Relaxed structures from a DFT study of gaseous IF2; name: iodine difluoride

They can include metastable forms and fragments. An ion may have rearranged or come apart. Learned potentials proposed many of the starting structures.

The neutral form of IF2 (2 F and 1 I atoms, doublet), relaxed in ωB97X-D3(BJ):
3
pbc="F F F"
I 0.168 0.065 0.134
F -1.329 1.004 0.985
F 1.161 -1.069 -1.119

The cation of IF2 (2 F and 1 I atoms, charge +1, singlet), relaxed in ωB97X-D3(BJ):
3
pbc="F F F"
I 0.61 0.289 0.456
F -1.19 0.58 0.497
F 0.58 -0.869 -0.953

The anion of IF2 (2 F and 1 I atoms, charge -1, singlet), relaxed in ωB97X-D3(BJ):
3
pbc="F F F"
I 0 0 0
F -1.301 1.138 1.165
F 1.301 -1.138 -1.165
